Relaxed structures: Cmcm ZrSi2(010) on F-43m ZrCoBi(110)

6 cells of ZrSi2(010) on 3 of ZrCoBi(110), with [100] along [1-1-2]; the film is strained by +2.6% and −2.8% in the plane and +0.2% along its normal. The learned potential PET-MAD placed the film on the substrate, for up to three pairs of terminations. DFT then relaxed up to 6 Å on each side of the interface, with the rest of the substrate held and the rest of the film rigid, and the same atoms of each slab alone.

The interface (33 Bi, 33 Co, 48 Si and 57 Zr atoms), relaxed in r2SCAN+rVV10:
171
Lattice="4.361 6.1675 0 -8.7221 6.1675 0 0 0 50.4" pbc="T T F"
Bi -0.003 3.041 6.782
Bi -4.364 9.208 6.782
Bi -0.003 9.208 6.782
Co -2.184 4.608 7.219
Co 2.177 4.608 7.219
Zr -4.364 6.137 7.155
Zr -0.003 6.137 7.155
Co -2.184 10.776 7.219
Zr -4.364 12.304 7.155
Zr -2.181 3.105 9.111
Zr 2.18 3.105 9.111
Zr -2.181 9.273 9.111
Co -0.003 1.503 9.156
Co -4.364 7.671 9.156
Co -0.003 7.671 9.156
Bi -6.544 6.199 9.256
Bi -2.183 6.199 9.256
Bi 2.178 6.199 9.256
Bi -0.001 3.071 11.338
Bi -4.362 9.239 11.338
Bi -0.001 9.239 11.338
Co -2.182 4.622 11.385
Co 2.179 4.622 11.385
Zr -4.361 6.151 11.388
Zr 0 6.151 11.388
Co -2.182 10.79 11.385
Zr -4.361 12.318 11.388
Co 0 1.542 13.533
Zr -2.18 3.084 13.533
Zr 2.181 3.084 13.533
Bi -6.542 6.168 13.533
Bi -2.181 6.168 13.533
Bi 2.18 6.168 13.533
Co -4.361 7.709 13.533
Co 0 7.709 13.533
Zr -2.18 9.251 13.533
Zr 0 0 15.713
Bi -4.361 3.084 15.713
Bi 0 3.084 15.713
Co -6.542 4.626 15.713
Co -2.18 4.626 15.713
Co 2.18 4.626 15.713
Zr -4.361 6.168 15.713
Zr 0 6.168 15.713
Bi -4.361 9.251 15.713
Co 0 1.542 17.894
Zr -2.18 3.084 17.894
Zr 2.181 3.084 17.894
Bi -6.542 6.168 17.894
Bi -2.181 6.168 17.894
Bi 2.18 6.168 17.894
Co -4.361 7.709 17.894
Co 0 7.709 17.894
Zr -2.18 9.251 17.894
Zr 0 0 20.074
Bi -4.361 3.084 20.074
Bi 0 3.084 20.074
Co -6.542 4.626 20.074
Co -2.18 4.626 20.074
Co 2.18 4.626 20.074
Zr -4.361 6.168 20.074
Zr 0 6.168 20.074
Bi -4.361 9.251 20.074
Co 0 1.542 22.255
Zr -2.18 3.084 22.255
Zr 2.181 3.084 22.255
Bi -6.542 6.168 22.255
Bi -2.181 6.168 22.255
Bi 2.18 6.168 22.255
Co -4.361 7.709 22.255
Co 0 7.709 22.255
Zr -2.18 9.251 22.255
Bi -4.345 3.12 24.411
Bi -0.017 3.124 24.382
Co 2.172 4.626 24.404
Zr -8.691 6.201 24.418
Bi -4.354 9.281 24.392
Co -6.535 4.633 24.45
Co -2.167 4.663 24.487
Zr -4.343 6.2 24.474
Zr -0.04 6.211 24.464
Co -0.038 1.574 26.525
Zr 2.141 3.059 26.493
Bi 2.212 6.173 26.526
Co -4.343 7.713 26.497
Zr -2.163 3.118 26.584
Co 0.055 7.78 26.63
Zr -2.15 9.264 26.556
Bi -6.579 6.179 26.702
Bi -2.158 6.197 26.845
Bi -4.364 9.369 28.481
Bi -4.332 3.447 28.632
Bi -0.002 3.16 28.666
Co 2.156 4.633 28.684
Zr 0.434 6.407 28.93
Zr 4.135 6.13 28.976
Zr -4.647 6.466 29.093
Co -1.967 4.639 29.799
Co -2.303 9.991 29.943
Si 2.337 4.366 30.975
Si 2.093 6.923 31.117
Si -6.046 7.792 31.137
Si -0.812 6.245 31.247
Si -3.504 8.32 31.152
Si 0.215 1.25 31.29
Si -2.843 3.16 31.308
Si -5.705 5.301 31.34
Si -3.228 5.787 31.313
Si -0.977 8.793 31.289
Si -3.809 11.009 31.326
Si -0.392 3.79 31.351
Zr 0.878 5.29 33.294
Zr -4.973 9.386 33.307
Zr -1.321 2.184 33.412
Zr -2.063 7.306 33.423
Zr -4.231 4.225 33.455
Zr -7.129 6.323 33.478
Si 1.23 2.74 34.172
Si -1.677 4.754 34.169
Si 3.402 5.773 34.167
Si -4.595 6.827 34.179
Si 0.489 7.822 34.181
Si -2.433 9.888 34.157
Si -0.234 3.732 35.74
Si -3.141 5.788 35.74
Si 1.946 6.816 35.74
Si -6.049 7.844 35.74
Si -0.961 8.872 35.74
Si -3.868 10.928 35.74
Zr 0.129 1.163 36.524
Zr -2.778 3.218 36.524
Zr 2.31 4.246 36.524
Zr -5.686 5.274 36.524
Zr -0.598 6.302 36.524
Zr -3.505 8.358 36.524
Si 1.221 2.704 38.65
Si -1.686 4.76 38.65
Si 3.402 5.787 38.65
Si -4.593 6.815 38.65
Si 0.494 7.843 38.65
Si -2.413 9.899 38.65
Si -1.325 2.189 38.682
Si -4.232 4.245 38.682
Si 0.856 5.273 38.682
Si -7.139 6.301 38.682
Si -2.051 7.329 38.682
Si -4.959 9.384 38.682
Zr -0.237 3.73 40.782
Zr -3.144 5.786 40.782
Zr 1.943 6.814 40.782
Zr -6.052 7.842 40.782
Zr -0.964 8.87 40.782
Zr -3.871 10.925 40.782
Si 0.127 1.16 41.684
Si -2.78 3.216 41.684
Si 2.308 4.243 41.684
Si -5.688 5.271 41.684
Si -0.6 6.299 41.684
Si -3.507 8.355 41.684
Si -1.33 2.188 43.398
Si -4.238 4.243 43.398
Si 0.85 5.271 43.398
Si -7.145 6.299 43.398
Si -2.057 7.327 43.398
Si -4.965 9.383 43.398
Zr 1.214 2.703 43.7
Zr -1.693 4.758 43.7
Zr 3.395 5.786 43.7
Zr -4.6 6.814 43.7
Zr 0.488 7.842 43.7
Zr -2.42 9.898 43.7

The strained slab of Cmcm ZrSi2(010) alone (48 Si and 24 Zr atoms), relaxed in r2SCAN+rVV10:
72
Lattice="4.361 6.1675 0 -8.7221 6.1675 0 0 0 25.6" pbc="T T F"
Si -0.218 3.794 6.534
Si -3.125 5.85 6.534
Si 1.963 6.878 6.534
Si -6.032 7.906 6.534
Si -0.944 8.934 6.534
Si -3.852 10.99 6.534
Si 0.146 1.225 6.553
Si -2.761 3.281 6.553
Si 2.326 4.308 6.553
Si -5.669 5.336 6.553
Si -0.581 6.364 6.553
Si -3.488 8.42 6.553
Zr -1.309 2.252 8.809
Zr -4.216 4.308 8.809
Zr 0.872 5.336 8.809
Zr -7.124 6.364 8.809
Zr -2.036 7.392 8.809
Zr -4.943 9.448 8.809
Si 1.235 2.766 9.454
Si -1.672 4.822 9.454
Si 3.416 5.85 9.454
Si -4.58 6.878 9.454
Si 0.508 7.906 9.454
Si -2.399 9.961 9.454
Si -0.22 3.795 11.067
Si -3.127 5.851 11.067
Si 1.961 6.878 11.067
Si -6.035 7.906 11.067
Si -0.947 8.934 11.067
Si -3.854 10.99 11.067
Zr 0.143 1.225 11.851
Zr -2.764 3.281 11.851
Zr 2.324 4.308 11.851
Zr -5.671 5.336 11.851
Zr -0.584 6.364 11.851
Zr -3.491 8.42 11.851
Si -1.31 2.251 14.009
Si 1.235 2.766 13.977
Si -4.218 4.307 14.009
Si -1.672 4.822 13.977
Si 0.87 5.335 14.009
Si 3.416 5.85 13.977
Si -7.125 6.363 14.009
Si -4.579 6.878 13.977
Si -2.037 7.391 14.009
Si 0.509 7.906 13.977
Si -4.944 9.447 14.009
Si -2.399 9.961 13.977
Zr -0.223 3.792 16.109
Zr -3.13 5.848 16.109
Zr 1.958 6.876 16.109
Zr -6.038 7.904 16.109
Zr -0.95 8.932 16.109
Zr -3.857 10.988 16.109
Si 0.141 1.222 17.011
Si -2.766 3.278 17.011
Si 2.322 4.306 17.011
Si -5.673 5.334 17.011
Si -0.586 6.362 17.011
Si -3.493 8.417 17.011
Si -1.316 2.25 18.724
Si -4.224 4.306 18.724
Si 0.864 5.334 18.724
Si -7.131 6.362 18.724
Si -2.043 7.389 18.724
Si -4.95 9.445 18.724
Zr 1.229 2.765 19.026
Zr -1.679 4.821 19.026
Zr 3.409 5.849 19.026
Zr -4.586 6.877 19.026
Zr 0.502 7.904 19.026
Zr -2.406 9.96 19.026

The interface (33 Bi, 33 Co, 48 Si and 57 Zr atoms), relaxed in r2SCAN+rVV10:
171
Lattice="4.361 6.1675 0 -8.7221 6.1675 0 0 0 50.4" pbc="T T F"
Bi -0.003 3.041 6.58
Bi -4.364 9.208 6.58
Bi -0.003 9.208 6.58
Co -2.184 4.608 7.018
Co 2.177 4.608 7.018
Zr -4.364 6.137 6.953
Zr -0.003 6.137 6.953
Co -2.184 10.776 7.018
Zr -4.364 12.304 6.953
Zr -2.181 3.105 8.909
Zr 2.18 3.105 8.909
Zr -2.181 9.273 8.909
Co -0.003 1.503 8.955
Co -4.364 7.671 8.955
Co -0.003 7.671 8.955
Bi -6.544 6.199 9.054
Bi -2.183 6.199 9.054
Bi 2.178 6.199 9.054
Bi -0.001 3.071 11.137
Bi -4.362 9.239 11.137
Bi -0.001 9.239 11.137
Co -2.182 4.622 11.183
Co 2.179 4.622 11.183
Zr -4.361 6.151 11.186
Zr 0 6.151 11.186
Co -2.182 10.79 11.183
Zr -4.361 12.318 11.186
Co 0 1.542 13.331
Zr -2.18 3.084 13.331
Zr 2.181 3.084 13.331
Bi -6.542 6.168 13.331
Bi -2.181 6.168 13.331
Bi 2.18 6.168 13.331
Co -4.361 7.709 13.331
Co 0 7.709 13.331
Zr -2.18 9.251 13.331
Zr 0 0 15.511
Bi -4.361 3.084 15.511
Bi 0 3.084 15.511
Co -6.542 4.626 15.511
Co -2.18 4.626 15.511
Co 2.18 4.626 15.511
Zr -4.361 6.168 15.511
Zr 0 6.168 15.511
Bi -4.361 9.251 15.511
Co 0 1.542 17.692
Zr -2.18 3.084 17.692
Zr 2.181 3.084 17.692
Bi -6.542 6.168 17.692
Bi -2.181 6.168 17.692
Bi 2.18 6.168 17.692
Co -4.361 7.709 17.692
Co 0 7.709 17.692
Zr -2.18 9.251 17.692
Zr 0 0 19.872
Bi -4.361 3.084 19.872
Bi 0 3.084 19.872
Co -6.542 4.626 19.872
Co -2.18 4.626 19.872
Co 2.18 4.626 19.872
Zr -4.361 6.168 19.872
Zr 0 6.168 19.872
Bi -4.361 9.251 19.872
Co 0 1.542 22.053
Zr -2.18 3.084 22.053
Zr 2.181 3.084 22.053
Bi -6.542 6.168 22.053
Bi -2.181 6.168 22.053
Bi 2.18 6.168 22.053
Co -4.361 7.709 22.053
Co 0 7.709 22.053
Zr -2.18 9.251 22.053
Bi 0.008 3.096 24.205
Co -6.539 4.64 24.24
Co -2.19 4.63 24.207
Zr -4.358 6.191 24.212
Bi -4.364 9.273 24.227
Bi -0.028 9.261 24.199
Zr -0.002 0.008 24.259
Co 2.181 4.641 24.281
Zr 0.022 6.177 24.252
Zr -2.221 3.092 26.281
Co 0.03 1.535 26.355
Zr 2.159 3.082 26.405
Bi -6.455 6.192 26.42
Bi -2.205 6.227 26.372
Co 0.017 7.708 26.38
Co -4.358 7.783 26.41
Zr -2.187 9.295 26.409
Bi 2.2 6.155 26.544
Bi -0.19 3.158 28.435
Bi -4.343 3.132 28.487
Co -2.294 4.757 28.451
Zr -8.501 6.33 28.649
Bi -4.378 9.345 28.555
Co -6.436 4.739 28.67
Zr -0.071 6.202 28.681
Zr -4.309 6.216 28.781
Co 2.092 4.621 28.927
Si -1.8 4.933 30.615
Si 3.001 5.936 30.632
Si 1.208 2.738 30.658
Si -2.526 10.034 30.711
Si 0.455 7.89 30.834
Si -4.667 6.919 31.458
Zr -1.364 2.329 31.593
Zr -4.318 4.285 31.567
Zr -7.244 6.358 31.593
Zr -5.053 9.525 31.587
Zr 0.707 5.287 31.671
Zr -2.103 7.453 31.652
Si 0.014 1.272 33.737
Si -5.816 5.382 33.746
Si -3.253 5.902 33.703
Si 1.836 6.919 33.713
Si -6.168 7.948 33.719
Si -1.061 8.988 33.72
Si -3.99 11.035 33.709
Si -2.872 3.311 33.756
Si -0.357 3.817 33.754
Si 2.189 4.349 33.769
Si -0.712 6.419 33.765
Si -3.614 8.493 33.773
Zr 1.106 2.81 35.91
Zr -1.801 4.866 35.91
Zr 3.287 5.894 35.91
Zr -4.708 6.921 35.91
Zr 0.38 7.949 35.91
Zr -2.528 10.005 35.91
Si -1.437 2.296 36.693
Si -4.344 4.351 36.693
Si 0.744 5.379 36.693
Si -7.252 6.407 36.693
Si -2.164 7.435 36.693
Si -5.071 9.491 36.693
Si 0.018 1.27 38.26
Si -2.889 3.326 38.26
Si 2.198 4.353 38.26
Si -5.797 5.381 38.26
Si -0.709 6.409 38.26
Si -3.616 8.465 38.26
Zr -0.346 3.839 39.044
Zr -3.253 5.895 39.044
Zr 1.835 6.923 39.044
Zr -6.16 7.951 39.044
Zr -1.072 8.979 39.044
Zr -3.98 11.035 39.044
Si -1.435 2.3 41.168
Si 1.109 2.812 41.218
Si -4.343 4.355 41.168
Si -1.799 4.868 41.218
Si 0.745 5.383 41.168
Si 3.289 5.896 41.218
Si -7.25 6.411 41.168
Si -4.706 6.923 41.218
Si -2.162 7.439 41.168
Si 0.382 7.951 41.218
Si -5.07 9.495 41.168
Si -2.525 10.007 41.218
Zr 0.014 1.267 43.302
Zr -2.893 3.323 43.302
Zr 2.195 4.351 43.302
Zr -5.801 5.379 43.302
Zr -0.713 6.407 43.302
Zr -3.62 8.463 43.302
Si -0.35 3.837 43.894
Si -3.258 5.893 43.894
Si 1.83 6.92 43.894
Si -6.165 7.948 43.894
Si -1.077 8.976 43.894
Si -3.985 11.032 43.894

The strained slab of Cmcm ZrSi2(010) alone (48 Si and 24 Zr atoms), relaxed in r2SCAN+rVV10:
72
Lattice="4.361 6.1675 0 -8.7221 6.1675 0 0 0 25.92" pbc="T T F"
Si 1.109 2.852 6.568
Si -1.798 4.908 6.568
Si 3.289 5.936 6.568
Si -4.706 6.963 6.568
Si 0.382 7.991 6.568
Si -2.525 10.047 6.568
Zr -1.435 2.338 7.121
Zr -4.343 4.394 7.121
Zr 0.745 5.422 7.121
Zr -7.25 6.45 7.121
Zr -2.162 7.478 7.121
Zr -5.069 9.533 7.121
Si -0.344 3.879 9.222
Si -3.252 5.935 9.222
Si 1.836 6.963 9.222
Si -6.159 7.991 9.222
Si -1.071 9.019 9.222
Si -3.979 11.075 9.222
Si 0.019 1.31 9.264
Si -2.889 3.366 9.264
Si 2.199 4.394 9.264
Si -5.796 5.421 9.264
Si -0.708 6.449 9.264
Si -3.615 8.505 9.264
Zr 1.109 2.851 11.393
Zr -1.798 4.907 11.393
Zr 3.29 5.935 11.393
Zr -4.705 6.963 11.393
Zr 0.382 7.991 11.393
Zr -2.525 10.047 11.393
Si -1.434 2.337 12.176
Si -4.342 4.393 12.176
Si 0.746 5.421 12.176
Si -7.249 6.449 12.176
Si -2.161 7.477 12.176
Si -5.068 9.533 12.176
Si 0.021 1.311 13.743
Si -2.887 3.367 13.743
Si 2.201 4.395 13.743
Si -5.794 5.423 13.743
Si -0.706 6.451 13.743
Si -3.613 8.507 13.743
Zr -0.343 3.881 14.527
Zr -3.25 5.937 14.527
Zr 1.838 6.965 14.527
Zr -6.157 7.993 14.527
Zr -1.07 9.021 14.527
Zr -3.977 11.076 14.527
Si -1.433 2.341 16.651
Si 1.112 2.853 16.702
Si -4.34 4.397 16.651
Si -1.796 4.909 16.702
Si 0.748 5.425 16.651
Si 3.292 5.937 16.702
Si -7.247 6.453 16.651
Si -4.703 6.965 16.702
Si -2.159 7.481 16.651
Si 0.385 7.993 16.702
Si -5.067 9.536 16.651
Si -2.523 10.049 16.702
Zr 0.017 1.309 18.785
Zr -2.89 3.365 18.785
Zr 2.197 4.393 18.785
Zr -5.798 5.42 18.785
Zr -0.71 6.448 18.785
Zr -3.617 8.504 18.785
Si -0.348 3.878 19.377
Si -3.255 5.934 19.377
Si 1.833 6.962 19.377
Si -6.162 7.99 19.377
Si -1.074 9.018 19.377
Si -3.982 11.074 19.377

The interface (33 Bi, 33 Co, 48 Si and 57 Zr atoms), relaxed in r2SCAN+rVV10:
171
Lattice="4.361 6.1675 0 -8.7221 6.1675 0 0 0 50.4" pbc="T T F"
Bi -0.003 3.041 6.692
Bi -4.364 9.208 6.692
Bi -0.003 9.208 6.692
Co -2.184 4.608 7.13
Co 2.177 4.608 7.13
Zr -4.364 6.137 7.066
Zr -0.003 6.137 7.066
Co -2.184 10.776 7.13
Zr -4.364 12.304 7.066
Zr -2.181 3.105 9.022
Zr 2.18 3.105 9.022
Zr -2.181 9.273 9.022
Co -0.003 1.503 9.067
Co -4.364 7.671 9.067
Co -0.003 7.671 9.067
Bi -6.544 6.199 9.167
Bi -2.183 6.199 9.167
Bi 2.178 6.199 9.167
Bi -0.001 3.071 11.249
Bi -4.362 9.239 11.249
Bi -0.001 9.239 11.249
Co -2.182 4.622 11.296
Co 2.179 4.622 11.296
Zr -4.361 6.151 11.299
Zr 0 6.151 11.299
Co -2.182 10.79 11.296
Zr -4.361 12.318 11.299
Co 0 1.542 13.443
Zr -2.18 3.084 13.443
Zr 2.181 3.084 13.443
Bi -6.542 6.168 13.443
Bi -2.181 6.168 13.443
Bi 2.18 6.168 13.443
Co -4.361 7.709 13.443
Co 0 7.709 13.443
Zr -2.18 9.251 13.443
Zr 0 0 15.624
Bi -4.361 3.084 15.624
Bi 0 3.084 15.624
Co -6.542 4.626 15.624
Co -2.18 4.626 15.624
Co 2.18 4.626 15.624
Zr -4.361 6.168 15.624
Zr 0 6.168 15.624
Bi -4.361 9.251 15.624
Co 0 1.542 17.804
Zr -2.18 3.084 17.804
Zr 2.181 3.084 17.804
Bi -6.542 6.168 17.804
Bi -2.181 6.168 17.804
Bi 2.18 6.168 17.804
Co -4.361 7.709 17.804
Co 0 7.709 17.804
Zr -2.18 9.251 17.804
Zr 0 0 19.985
Bi -4.361 3.084 19.985
Bi 0 3.084 19.985
Co -6.542 4.626 19.985
Co -2.18 4.626 19.985
Co 2.18 4.626 19.985
Zr -4.361 6.168 19.985
Zr 0 6.168 19.985
Bi -4.361 9.251 19.985
Co 0 1.542 22.165
Zr -2.18 3.084 22.165
Zr 2.181 3.084 22.165
Bi -6.542 6.168 22.165
Bi -2.181 6.168 22.165
Bi 2.18 6.168 22.165
Co -4.361 7.709 22.165
Co 0 7.709 22.165
Zr -2.18 9.251 22.165
Bi 0.001 3.097 24.315
Co -2.185 4.627 24.329
Bi -4.337 9.271 24.314
Bi -0.022 9.264 24.315
Co -6.544 4.635 24.364
Co 2.186 4.636 24.391
Zr -4.364 6.179 24.351
Zr 0.027 6.181 24.351
Zr 4.318 6.18 24.367
Zr -2.208 3.086 26.426
Zr -6.499 9.246 26.445
Co -0.025 1.541 26.474
Bi -6.597 6.175 26.524
Bi -2.133 6.193 26.496
Co -4.364 7.727 26.46
Co -0.005 7.728 26.466
Zr -2.176 9.274 26.541
Bi 2.126 6.168 26.701
Bi 0.027 3.232 28.459
Bi -4.24 3.077 28.62
Zr -4.362 6.117 28.557
Co -2.173 4.759 28.711
Bi -4.429 9.234 28.68
Zr 0.033 0.188 28.839
Co -6.588 4.769 28.852
Zr -0.224 6.258 29.002
Co 2.261 4.809 29.164
Si -5.564 5.114 30.925
Zr -5.832 7.723 31.081
Zr -0.12 3.537 31.248
Zr -2.914 5.554 31.227
Zr 2.118 6.606 31.232
Zr -3.744 10.624 31.232
Zr -0.851 8.664 31.295
Si 0.324 0.934 31.74
Si 2.429 4.055 31.74
Si -0.406 6.127 31.817
Si -2.644 2.988 31.925
Si -3.352 8.087 31.953
Si -6.793 5.988 33.121
Si -4.193 4.111 33.287
Si -1.113 1.937 33.393
Si 1.046 5.045 33.428
Si -4.835 9.173 33.431
Si -1.837 7.09 33.488
Zr 1.402 2.433 34.211
Zr -1.524 4.511 34.225
Zr 3.617 5.569 34.209
Zr -4.397 6.621 34.241
Zr 0.687 7.637 34.236
Zr -2.277 9.655 34.257
Si 0.316 0.93 36.35
Si -2.591 2.986 36.35
Si 2.497 4.014 36.35
Si -5.499 5.042 36.35
Si -0.411 6.07 36.35
Si -3.318 8.126 36.35
Si -0.049 3.5 36.382
Si -2.956 5.555 36.382
Si 2.132 6.583 36.382
Si -5.864 7.611 36.382
Si -0.776 8.639 36.382
Si -3.683 10.695 36.382
Zr -1.141 1.958 38.508
Zr -4.048 4.013 38.508
Zr 1.04 5.041 38.508
Zr -6.956 6.069 38.508
Zr -1.868 7.097 38.508
Zr -4.775 9.153 38.508
Si 1.404 2.471 39.29
Si -1.504 4.527 39.29
Si 3.584 5.555 39.29
Si -4.411 6.583 39.29
Si 0.677 7.611 39.29
Si -2.231 9.666 39.29
Si -0.049 3.498 40.879
Si -2.957 5.554 40.879
Si 2.131 6.582 40.879
Si -5.864 7.609 40.879
Si -0.776 8.637 40.879
Si -3.684 10.693 40.879
Zr 0.314 0.927 41.588
Zr -2.593 2.983 41.588
Zr 2.495 4.011 41.588
Zr -5.5 5.039 41.588
Zr -0.413 6.067 41.588
Zr -3.32 8.122 41.588
Si -1.138 1.961 43.782
Si 1.412 2.467 43.754
Si -4.045 4.017 43.782
Si -1.496 4.523 43.754
Si 1.042 5.045 43.782
Si 3.592 5.551 43.754
Si -6.953 6.073 43.782
Si -4.403 6.579 43.754
Si -1.865 7.101 43.782
Si 0.685 7.606 43.754
Si -4.772 9.156 43.782
Si -2.222 9.662 43.754

The strained slab of Cmcm ZrSi2(010) alone (48 Si and 24 Zr atoms), relaxed in r2SCAN+rVV10:
72
Lattice="4.361 6.1675 0 -8.7221 6.1675 0 0 0 26.88" pbc="T T F"
Si -0.435 6.089 6.746
Si -5.466 5.021 6.873
Zr -2.938 5.578 7.609
Zr -0.788 8.618 7.608
Zr -0.097 3.621 7.728
Zr 2.004 6.592 7.728
Zr -5.847 7.527 7.741
Zr -3.596 10.712 7.741
Si 0.28 0.957 8.244
Si 2.491 4.019 8.249
Si -2.636 3.019 8.331
Si -3.308 8.12 8.331
Si -4.261 4.168 9.59
Si 0.907 5.14 9.729
Si -6.852 6.001 9.723
Si -1.725 7 9.655
Si -1.153 1.971 9.849
Si -4.796 9.172 9.85
Zr 1.386 2.49 10.647
Zr 3.565 5.571 10.647
Zr -1.59 4.5 10.67
Zr -4.357 6.646 10.671
Zr 0.678 7.707 10.67
Zr -2.268 9.601 10.671
Si 0.296 0.947 12.78
Si -2.611 3.003 12.78
Si -0.069 3.516 12.812
Si 2.477 4.031 12.78
Si -5.519 5.059 12.78
Si -2.977 5.572 12.812
Si -0.431 6.087 12.78
Si 2.111 6.6 12.812
Si -5.884 7.628 12.812
Si -3.338 8.143 12.78
Si -0.796 8.656 12.812
Si -3.703 10.712 12.812
Zr -1.161 1.974 14.938
Zr -4.069 4.03 14.938
Zr 1.019 5.058 14.938
Zr -6.976 6.086 14.938
Zr -1.888 7.114 14.938
Zr -4.795 9.17 14.938
Si 1.383 2.488 15.721
Si -1.524 4.544 15.721
Si 3.564 5.571 15.721
Si -4.431 6.599 15.721
Si 0.656 7.627 15.721
Si -2.251 9.683 15.721
Si -0.07 3.514 17.309
Si -2.977 5.57 17.309
Si 2.111 6.598 17.309
Si -5.885 7.626 17.309
Si -0.797 8.654 17.309
Si -3.704 10.71 17.309
Zr 0.294 0.944 18.018
Zr -2.613 3 18.018
Zr 2.475 4.027 18.018
Zr -5.521 5.055 18.018
Zr -0.433 6.083 18.018
Zr -3.34 8.139 18.018
Si -1.158 1.978 20.212
Si 1.391 2.484 20.184
Si -4.066 4.034 20.212
Si -1.516 4.539 20.184
Si 1.022 5.062 20.212
Si 3.572 5.567 20.184
Si -6.973 6.09 20.212
Si -4.423 6.595 20.184
Si -1.885 7.117 20.212
Si 0.665 7.623 20.184
Si -4.793 9.173 20.212
Si -2.243 9.679 20.184
